Relaxed surfaces of HfVGa (Imma)

Miller indices refer to the conventional cell with roughly a = 5.2 Å, b = 5.2 Å, c = 7.4 Å. A slab's termination, or an adsorbate's site, needn't be the most stable one. Unless it was free, the lattice is the bulk crystal's, which may come from another functional.

A (211) slab (20 Ga, 20 Hf and 20 V atoms), relaxed in r2SCAN+rVV10:
60
Lattice="9.0425 0 0 3.208 9.9462 0 0 0 26.1337" pbc="T T F"
V 4.687 8.235 7.714
Ga 5.202 2.408 8.512
Hf 7.692 4.458 8.521
Ga 6.971 7.386 8.482
Hf 9.243 9.442 8.508
Ga 0.885 2.468 8.645
Ga 11.441 7.468 8.559
V 8.999 0.007 8.663
V 1.605 4.927 8.697
Hf 3.017 0.431 8.986
Hf 4.678 5.422 9.035
V 7.579 1.782 9.717
V 9.205 6.731 9.705
Hf 3.163 3.187 10.572
Hf 4.767 8.157 10.571
V 6.155 3.63 10.716
Ga 2.418 6.116 10.848
V 7.767 8.594 10.772
Ga 0.8 1.127 10.863
Ga 5.32 1.156 10.856
Ga 6.952 6.12 10.861
Hf 9.141 4.016 11.108
Hf 10.695 8.99 11.098
V 4.676 5.383 11.93
V 3.066 0.39 11.95
Hf 7.678 1.801 12.807
Hf 9.29 6.764 12.814
V 1.606 2.211 13.075
Ga 2.406 4.699 13.068
Ga 6.927 4.699 13.068
V 3.206 7.188 13.061
Ga 4.01 9.672 13.068
Ga 8.531 9.672 13.068
Hf 4.565 2.634 13.322
Hf 6.177 7.597 13.329
V 9.179 4.015 14.206
V 10.789 9.008 14.185
Hf 3.159 0.408 15.038
Hf 4.714 5.383 15.028
Ga 2.394 3.281 15.288
Ga 6.902 3.279 15.275
Ga 8.535 8.243 15.279
Ga 4.012 8.271 15.273
V 6.088 0.804 15.364
V 7.7 5.768 15.42
Hf 9.087 1.241 15.565
Hf 10.691 6.21 15.566
V 4.65 2.667 16.432
V 6.275 7.616 16.418
Hf 9.176 3.976 17.101
Hf 10.838 8.967 17.15
V 3.208 4.471 17.44
Ga 3.927 6.93 17.491
V 4.856 9.391 17.473
Ga 2.414 1.93 17.577
Hf 6.163 4.94 17.615
Ga 8.652 6.99 17.624
Hf 7.821 9.904 17.628
Ga 6.884 2.012 17.653
V 9.168 1.163 18.423

A (121) slab (20 Ga, 20 Hf and 20 V atoms, net moment 1.3 μB), relaxed in r2SCAN+rVV10:
60
Lattice="9.1015 0 0 -3.0695 9.9898 0 0 0 26.0242" pbc="T T F"
Ga 0.787 3.051 7.665
Hf 5.253 1.55 8.497
Hf 3.712 6.512 8.498
Ga 8.349 1.236 8.598
V 2.999 3.675 8.637
V 1.262 8.671 8.613
V 7.596 3.706 8.733
Ga 6.939 6.241 8.657
V 6.165 8.666 8.73
Hf 2.21 0.769 8.929
Hf 0.706 5.6 8.948
Ga 3.757 9.286 9.597
Ga 5.313 4.334 9.702
Hf -0.83 8.018 10.518
Hf 0.692 2.997 10.607
V 4.56 0.032 10.731
V 0.019 0.009 10.792
Ga 3.784 2.533 10.848
V -1.505 4.965 10.833
V 3.035 5.033 10.765
Ga 2.217 7.512 10.803
Hf 5.309 7.011 11.032
Hf 6.83 1.978 11.065
Ga 2.289 0.676 11.92
Ga 0.76 5.65 11.947
Hf 5.251 4.311 12.72
Hf 3.684 9.29 12.681
V 0 1.32 13.012
V 4.551 1.32 13.012
Ga -0.774 3.814 13.038
V -1.535 6.315 13.012
V 3.016 6.315 13.012
Ga -2.296 8.817 12.986
Hf 2.348 3.34 13.344
Hf 0.781 8.32 13.304
Ga 6.813 1.964 14.104
Ga 5.272 6.981 14.077
Hf 2.272 0.663 14.959
Hf 0.723 5.62 14.992
Ga 5.318 0.108 15.176
V -0.019 2.632 15.233
Ga 3.815 5.118 15.222
V -1.564 7.665 15.191
V 4.542 2.608 15.293
V 2.997 7.597 15.259
Hf 5.34 9.634 15.418
Hf 6.862 4.612 15.507
Ga 0.719 8.297 16.322
Ga 2.275 3.344 16.427
Hf 6.891 1.872 17.096
Hf 5.326 7.03 17.076
V -0.133 3.964 17.294
V -1.564 8.924 17.292
Ga 0.753 1.404 17.426
V 4.771 3.959 17.411
Ga -0.907 6.389 17.367
V 3.033 8.956 17.387
Hf 3.848 1.091 17.527
Hf 2.32 6.119 17.526
Ga 5.245 9.58 18.359

A (103) slab (20 Ga, 20 Hf and 20 V atoms, net moment 4.4 μB), relaxed in r2SCAN+rVV10:
60
Lattice="5.1361 0 0 0 17.3909 0 0 0 26.2106" pbc="T T F"
Ga 1.285 15.398 7.687
Ga 1.287 0.314 8.535
Hf 3.855 1.991 8.539
Ga 3.867 8.821 8.549
Hf 1.28 10.604 8.56
V 2.632 4.865 8.687
V 5.093 4.885 8.664
V 0.111 13.393 8.674
V 2.463 13.391 8.663
Hf 3.856 16.28 8.934
Hf 1.301 7.56 8.974
Ga 1.285 2.788 9.682
Ga 3.851 11.398 9.74
Hf 3.862 6.691 10.693
Hf 1.273 15.355 10.654
V 2.567 0.775 10.797
V 5.125 0.79 10.8
V 2.579 9.426 10.844
Ga 1.283 5.127 10.895
V 0.004 9.44 10.851
Ga 3.849 13.788 10.863
Hf 3.863 3.597 11.049
Hf 1.28 12.249 11.104
Ga 1.287 7.498 12.027
Ga 3.849 16.193 11.954
Hf 1.277 2.71 12.848
Hf 3.867 11.386 12.91
Ga 3.844 1.168 13.083
V 0 5.511 13.105
V 2.568 5.511 13.105
Ga 1.292 9.853 13.127
V 0 14.206 13.105
V 2.568 14.206 13.105
Hf 1.27 17.026 13.3
Hf 3.859 8.311 13.362
Ga 3.849 3.523 14.184
Ga 1.287 12.219 14.256
Hf 3.856 16.163 15.107
Hf 1.273 7.424 15.161
Ga 3.853 5.894 15.316
Ga 1.287 14.624 15.347
V 2.557 1.595 15.366
V 5.132 1.581 15.36
V 0.011 10.231 15.411
V 2.57 10.246 15.413
Hf 1.274 4.33 15.517
Hf 3.864 13.057 15.556
Ga 3.851 8.233 16.529
Ga 1.285 17.014 16.471
Hf 3.835 3.461 17.237
Hf 1.28 12.132 17.277
V 0.043 6.136 17.547
V 2.504 6.156 17.523
V 2.673 15.021 17.548
V 5.025 15.019 17.537
Hf 3.856 0.417 17.651
Ga 1.269 2.201 17.661
Hf 1.281 9.03 17.672
Ga 3.849 10.707 17.675
Ga 3.851 13.014 18.524

A (101) slab (12 Ga, 12 Hf and 12 V atoms, net moment 2.3 μB), relaxed in r2SCAN+rVV10 with the first 12 atoms held:
36
Lattice="5.1361 0 0 0 9.1015 0 0 0 26.2905" pbc="T T F"
Hf 1.268 2.332 11.784
Hf 3.868 6.883 11.784
Ga 3.846 3.783 12.364
Ga 1.29 8.334 12.364
Hf 3.868 0.684 12.944
Hf 1.268 5.235 12.944
Ga 1.29 0.741 14.506
V 0 3.016 14.506
V 2.568 3.016 14.506
Ga 3.846 5.291 14.506
V 0 7.567 14.506
V 2.568 7.567 14.506
Hf 3.854 3.817 7.801
Hf 1.282 8.368 7.801
Ga 3.855 0.793 7.886
Ga 1.281 5.344 7.886
Hf 1.269 2.244 8.757
Hf 3.867 6.794 8.757
Ga 3.844 2.204 10.226
V 2.571 4.494 10.169
V 5.115 4.507 10.18
Ga 1.292 6.755 10.226
V 2.566 9.045 10.169
V 0.021 9.058 10.18
Hf 3.859 0.781 16.101
Hf 1.277 5.332 16.101
Ga 1.286 2.251 16.625
Ga 3.85 6.802 16.625
Hf 3.85 3.699 17.262
Hf 1.286 8.25 17.262
V 2.601 1.405 18.69
V 5.109 1.4 18.688
V 0.027 5.95 18.688
V 2.535 5.955 18.69
Ga 1.284 3.714 18.793
Ga 3.852 8.265 18.793

A (211) slab (20 Ga, 20 Hf and 20 V atoms, net moment 0.3 μB), relaxed in r2SCAN+rVV10 with the first 22 atoms held:
60
Lattice="9.0425 0 0 3.208 9.9462 0 0 0 25.2826" pbc="T T F"
V 6.125 0.833 10.84
Ga 2.41 3.315 10.837
Ga 6.924 3.324 10.843
V 7.729 5.806 10.84
Ga 4.006 8.297 10.843
Ga 8.535 8.288 10.837
Hf 9.079 1.256 11.102
Hf 10.701 6.207 11.088
V 4.667 2.63 11.953
V 6.271 7.603 11.953
Hf 9.297 4.003 12.805
Hf 10.883 8.999 12.819
Ga 2.41 1.935 13.064
Ga 6.924 1.944 13.07
V 3.208 4.426 13.067
Ga 4.006 6.917 13.07
Ga 8.535 6.908 13.064
V 4.812 9.399 13.067
Hf 6.161 4.85 13.329
Hf 7.784 9.8 13.315
V 9.188 1.25 14.18
V 10.792 6.223 14.18
V 3.049 0.44 7.681
V 4.658 5.416 7.677
Hf 7.637 1.68 8.52
Ga 6.954 4.633 8.5
Hf 9.244 6.654 8.519
Ga 8.556 9.61 8.497
Ga 2.384 4.682 8.559
Ga 3.984 9.659 8.568
V 1.59 2.16 8.667
V 3.197 7.132 8.672
Hf 4.6 2.609 8.965
Hf 6.205 7.583 8.969
V 9.18 3.974 9.737
V 10.782 8.95 9.733
Hf 3.143 0.401 10.562
Hf 4.751 5.376 10.563
Hf 4.731 2.621 15.051
Hf 6.336 7.597 15.054
Ga 2.414 0.535 15.275
Ga 6.917 0.51 15.27
Ga 4.012 5.51 15.279
Ga 8.524 5.48 15.265
V 7.705 3.005 15.403
V 9.309 7.976 15.397
Hf 1.659 3.461 15.521
Hf 3.261 8.44 15.524
V 6.279 4.884 16.447
V 7.883 9.854 16.452
Hf 9.183 1.22 17.066
Hf 10.786 6.19 17.064
V 3.23 1.705 17.442
V 4.836 6.677 17.445
Ga 3.947 4.173 17.504
Ga 5.549 9.146 17.504
Hf 6.204 2.166 17.625
Ga 8.662 4.222 17.603
Hf 7.811 7.143 17.625
Ga 10.265 9.191 17.605

A (011) slab (12 Ga, 12 Hf and 12 V atoms, net moment 1.2 μB), relaxed in r2SCAN+rVV10 with the first 12 atoms held:
36
Lattice="5.2393 0 0 0 9.0425 0 0 0 26.0711" pbc="T T F"
Ga 1.31 0.798 11.738
Ga 3.929 0.798 11.738
V 2.62 3.063 11.732
Ga 1.31 5.327 11.727
Ga 3.929 5.327 11.727
V 0 7.584 11.732
Hf 0 3.172 13.348
Hf 2.62 7.675 13.375
V 2.62 1.604 13.846
V 0 6.125 13.846
Hf 0 0.036 14.344
Hf 2.62 4.576 14.317
V 0 1.476 7.626
Ga 1.267 3.736 7.591
Ga 3.973 3.736 7.591
V 2.62 6 7.628
Ga 1.352 8.255 7.588
Ga 3.887 8.255 7.588
Hf 2.62 1.535 9.036
Hf 0 6.061 9.025
V 0 0.04 9.62
V 2.62 4.559 9.622
Hf 0 2.943 10.146
Hf 2.62 7.466 10.143
Ga 1.305 2.422 15.95
Ga 3.935 2.422 15.95
V 2.62 0.16 16.006
V 0 4.682 16.007
Ga 1.314 6.942 15.954
Ga 3.925 6.942 15.954
Hf 0 0.203 17.494
Hf 2.62 4.723 17.487
V 0 3.243 18.151
V 2.62 7.765 18.154
Hf 2.62 1.653 18.446
Hf 0 6.172 18.45

A (112) slab (16 Ga, 16 Hf and 16 V atoms, net moment 1.4 μB), relaxed in r2SCAN+rVV10 with the first 24 atoms held:
48
Lattice="7.3369 0 0 -0.146 10.4497 0 0 0 24.2084" pbc="T T F"
V 0 0 10.115
Ga 3.627 2.609 10.119
V -0.073 5.225 10.115
Ga 3.563 7.84 10.112
Ga 5.498 1.322 11.425
Hf 0.887 2.568 11.376
V 5.466 3.938 11.421
Ga 5.434 6.553 11.418
Hf 0.837 7.809 11.359
V 5.393 9.162 11.421
Hf 2.758 0.066 11.484
Hf 2.708 5.307 11.467
Ga 0.032 0.035 12.731
V 3.668 2.65 12.728
Ga -0.032 5.266 12.724
V 3.595 7.875 12.728
V 1.871 1.363 14.034
Ga 1.839 3.978 14.03
Hf 4.579 5.235 13.971
V 1.798 6.588 14.034
Ga 1.757 9.197 14.037
Hf 4.483 10.443 13.988
Hf 6.449 2.732 14.08
Hf 6.354 7.941 14.096
V 3.768 7.653 7.546
Ga 6.823 0.21 7.594
V 3.841 2.424 7.552
Ga 6.76 5.434 7.595
Ga 1.755 3.892 8.706
Ga 1.683 9.12 8.697
V 1.744 1.265 8.834
V 1.676 6.489 8.84
Hf 6.382 2.704 8.895
Hf 4.4 5.182 8.885
Hf 6.314 7.93 8.891
Hf 4.32 10.41 8.89
V 0.125 0.046 15.381
V 0.052 5.26 15.389
Ga 3.687 2.747 15.456
Ga 3.606 7.966 15.461
Hf 2.814 0.182 16.424
Hf 0.879 2.651 16.44
Hf 2.752 5.394 16.413
Hf 0.804 7.862 16.451
V 5.583 9.314 16.529
Ga 5.6 1.408 16.553
V 5.646 4.088 16.565
Ga 5.528 6.638 16.567

A (013) slab (20 Ga, 20 Hf and 20 V atoms, net moment 0.1 μB), relaxed in r2SCAN+rVV10:
60
Lattice="5.2393 0 0 0 17.1115 0 0 0 26.1692" pbc="T T F"
V 0 2.141 7.641
Hf 2.62 15.564 8.434
Hf 0 7.014 8.461
Ga 1.269 4.292 8.61
Ga 3.97 4.292 8.61
V 2.62 8.637 8.578
V 0 17.091 8.614
Ga 1.397 12.883 8.687
Ga 3.842 12.883 8.687
Hf 2.62 1.612 9.003
Hf 0 10.168 9.087
V 2.62 6.255 9.677
V 0 14.815 9.713
Hf 0 2.345 10.511
Hf 2.62 10.908 10.545
V 2.62 3.941 10.848
Ga 1.323 8.209 10.85
Ga 3.917 8.209 10.85
V 0 12.463 10.802
Ga 1.309 16.769 10.859
Ga 3.93 16.769 10.859
Hf 0 5.555 11.153
Hf 2.62 14.117 11.188
V 2.62 1.621 11.975
V 0 10.173 11.964
Hf 2.62 6.266 12.735
Hf 0 14.812 12.752
Ga 1.31 3.585 13.085
Ga 3.929 3.585 13.085
V 0 7.867 13.086
Ga 1.31 12.141 13.084
Ga 3.929 12.141 13.084
V 2.62 16.415 13.082
Hf 0 0.905 13.432
Hf 2.62 9.471 13.415
V 0 5.549 14.195
V 2.62 14.11 14.203
Hf 2.62 1.616 15.015
Hf 0 10.165 14.979
V 0 3.229 15.322
Ga 1.311 7.512 15.308
Ga 3.929 7.512 15.308
Ga 1.297 16.073 15.318
Ga 3.942 16.073 15.318
V 2.62 11.819 15.365
Hf 0 13.374 15.622
Hf 2.62 4.825 15.659
V 0 0.915 16.493
V 2.62 9.467 16.454
Hf 2.62 14.114 17.08
Hf 0 5.558 17.165
Ga 1.223 11.398 17.481
Ga 4.017 11.398 17.481
Ga 1.35 2.877 17.559
Ga 3.889 2.877 17.559
V 2.62 7.192 17.554
V 0 15.645 17.59
Hf 2.62 0.156 17.707
Hf 0 8.718 17.733
V 2.62 5.029 18.526

A (103) slab (20 Ga, 20 Hf and 20 V atoms, net moment 4.4 μB), relaxed in r2SCAN+rVV10 with the first 24 atoms held:
60
Lattice="5.1361 0 0 0 17.3909 0 0 0 25.2999" pbc="T T F"
Hf 1.268 5.897 10.653
Hf 3.868 14.592 10.653
V 0 0 10.863
V 2.568 0 10.863
Ga 3.846 4.348 10.863
V 0 8.695 10.863
V 2.568 8.695 10.863
Ga 1.29 13.043 10.863
Hf 1.268 2.799 11.074
Hf 3.868 11.494 11.074
Ga 3.846 6.715 11.984
Ga 1.29 15.411 11.984
Hf 3.868 1.936 12.895
Hf 1.268 10.632 12.895
Ga 1.29 0.388 13.105
V 0 4.735 13.105
V 2.568 4.735 13.105
Ga 3.846 9.083 13.105
V 0 13.431 13.105
V 2.568 13.431 13.105
Hf 1.268 7.534 13.316
Hf 3.868 16.23 13.316
Ga 1.29 2.755 14.226
Ga 3.846 11.451 14.226
Ga 1.281 5.967 7.677
Ga 3.855 14.662 7.677
Hf 1.277 1.199 8.567
Ga 1.288 8.241 8.588
Hf 3.859 9.894 8.567
Ga 3.848 16.936 8.588
V 0.102 3.969 8.663
V 2.461 3.967 8.656
V 2.675 12.662 8.656
V 5.034 12.664 8.663
Hf 3.851 6.808 8.96
Hf 1.286 15.504 8.96
Ga 3.847 1.984 9.742
Ga 1.289 10.68 9.742
Hf 3.861 6.674 15.146
Hf 1.275 15.369 15.146
Ga 1.281 5.151 15.318
Ga 3.855 13.846 15.318
V 0.011 0.786 15.393
V 2.58 0.806 15.398
V 2.556 9.501 15.398
V 5.125 9.482 15.393
Hf 3.863 3.572 15.549
Hf 1.273 12.267 15.549
Ga 1.287 7.519 16.523
Ga 3.849 16.214 16.523
Hf 1.297 2.685 17.26
Hf 3.839 11.381 17.26
V 2.632 5.431 17.522
V 5.089 5.427 17.54
V 0.047 14.122 17.54
V 2.504 14.126 17.522
Ga 3.866 1.407 17.685
Hf 3.856 8.328 17.669
Ga 1.27 10.103 17.685
Hf 1.28 17.023 17.669

A (121) slab (20 Ga, 20 Hf and 20 V atoms, net moment 0.5 μB), relaxed in r2SCAN+rVV10 with the first 22 atoms held:
60
Lattice="9.1015 0 0 -3.0695 9.9898 0 0 0 25.2296" pbc="T T F"
Ga 2.275 3.304 11.122
Ga 0.741 8.292 11.111
Hf 6.77 1.953 11.905
Hf 5.235 6.964 11.933
Ga 0.767 1.467 12.223
V 0 3.961 12.218
V 4.551 3.961 12.218
Ga -0.767 6.455 12.212
V -1.535 8.956 12.218
V 3.016 8.956 12.218
Hf 3.867 0.958 12.502
Hf 2.332 5.969 12.53
Ga 6.826 4.618 13.313
Ga 5.291 9.619 13.324
Hf 2.219 3.29 14.136
Hf 0.684 8.268 14.108
V 1.535 0.286 14.42
V 6.085 0.286 14.42
Ga 5.318 2.781 14.415
V 0 5.281 14.42
V 4.551 5.281 14.42
Ga 3.783 7.782 14.426
Hf 5.252 4.168 7.697
Hf 3.72 9.159 7.696
V 4.335 1.335 7.843
Ga -0.68 3.875 7.821
V 2.8 6.327 7.849
Ga -2.216 8.869 7.818
V 0.139 1.337 7.914
V -1.396 6.33 7.92
Hf 2.219 3.358 8.197
Hf 0.686 8.35 8.195
Ga 6.836 1.948 8.811
Ga 5.302 6.941 8.816
Hf 2.223 0.663 9.745
Hf 0.69 5.655 9.748
V 4.556 2.683 9.948
V 3.028 7.681 9.95
Ga 5.302 0.179 10.019
V 0.014 2.605 10.006
Ga 3.766 5.178 10.029
V -1.523 7.603 10.004
Hf 6.83 4.639 10.25
Hf 5.297 9.633 10.254
Hf -0.699 2.283 14.669
Hf -2.232 7.275 14.672
Ga 3.806 0.96 15.525
Ga 2.272 5.956 15.538
Hf 6.895 4.642 16.372
Hf 5.357 9.64 16.376
V 1.511 1.602 16.495
V -0.028 6.595 16.495
V 6.111 1.603 16.599
Ga 0.742 4.055 16.621
V 4.576 6.598 16.605
Ga -0.788 9.05 16.615
Hf 3.857 3.765 16.707
Hf 2.312 8.762 16.702
Ga 8.313 2.25 17.571
Ga 6.779 7.246 17.572

A (102) slab (16 Ga, 16 Hf and 16 V atoms, net moment 2.7 μB), relaxed in r2SCAN+rVV10 with the first 18 atoms held:
48
Lattice="5.1361 0 0 0 12.8526 0 0 0 26.4399" pbc="T T F"
Hf 3.868 6.972 11.229
Ga 3.846 2.107 11.292
Ga 1.29 8.534 11.292
Hf 3.868 10.095 11.355
V 0 12.815 12.051
V 2.568 12.815 12.051
Hf 1.268 2.681 12.746
Ga 3.846 4.243 12.809
Ga 1.29 10.67 12.809
Hf 1.268 5.805 12.872
V 0 8.524 13.568
V 2.568 8.524 13.568
Ga 3.846 6.379 14.326
Hf 3.868 11.244 14.263
Ga 1.29 12.805 14.326
Hf 3.868 1.514 14.389
V 0 4.234 15.085
V 2.568 4.234 15.085
V 2.629 0.217 7.585
V 5.135 0.18 7.607
Ga 1.286 4.037 8.108
Ga 3.843 10.712 8.194
Hf 3.855 2.734 8.334
Hf 3.861 5.808 8.439
V 2.675 8.561 9.046
V 5.033 8.565 9.048
Ga 1.29 6.38 9.746
Hf 1.28 11.282 9.674
Hf 1.28 1.535 9.85
Ga 3.854 12.8 9.827
V 2.567 4.238 10.486
V 5.132 4.242 10.491
Ga 1.291 2.095 15.795
Hf 1.276 6.957 15.772
Ga 3.854 8.547 15.842
Hf 1.287 10.094 15.902
V 0.014 12.823 16.619
V 2.574 12.833 16.623
Hf 3.861 2.581 17.179
Hf 3.866 5.754 17.304
Ga 3.857 10.701 17.398
Ga 1.29 4.112 17.587
V 0.118 8.533 18.069
V 2.464 8.534 18.072
Ga 1.297 6.37 18.628
Hf 1.29 1.413 18.659
Hf 1.285 11.262 18.68
Ga 3.858 0.161 18.978

A (010) slab (12 Ga, 12 Hf and 12 V atoms, net moment 2.6 μB), relaxed in r2SCAN+rVV10 with the first 12 atoms held:
36
Lattice="5.2393 0 0 0 7.4423 0 0 0 29.1307" pbc="T T F"
V 0 0 12.636
V 2.62 3.721 12.636
Hf 2.62 1.008 13.936
Hf 0 2.713 13.936
Ga 1.31 5.582 13.914
Ga 3.929 5.582 13.914
V 0 0 15.204
V 2.62 3.721 15.204
Ga 1.31 1.861 16.495
Ga 3.929 1.861 16.495
Hf 0 4.729 16.472
Hf 2.62 6.435 16.472
V 0 0.311 7.597
V 2.62 3.41 7.597
Hf 2.62 0.931 8.833
Hf 0 2.79 8.833
Ga 1.31 5.582 8.752
Ga 3.929 5.582 8.752
V 0 0.017 10.026
V 2.62 3.704 10.026
Ga 1.31 1.861 11.367
Ga 3.929 1.861 11.367
Hf 0 4.739 11.367
Hf 2.62 6.424 11.367
V 0 0.003 17.774
V 2.62 3.718 17.774
Ga 1.31 5.582 19.042
Ga 3.929 5.582 19.042
Hf 2.62 0.914 19.061
Hf 0 2.807 19.061
V 2.62 3.819 20.45
V 0 7.344 20.45
Ga 1.31 1.861 21.504
Ga 3.929 1.861 21.504
Hf 0 4.633 21.513
Hf 2.62 6.531 21.513
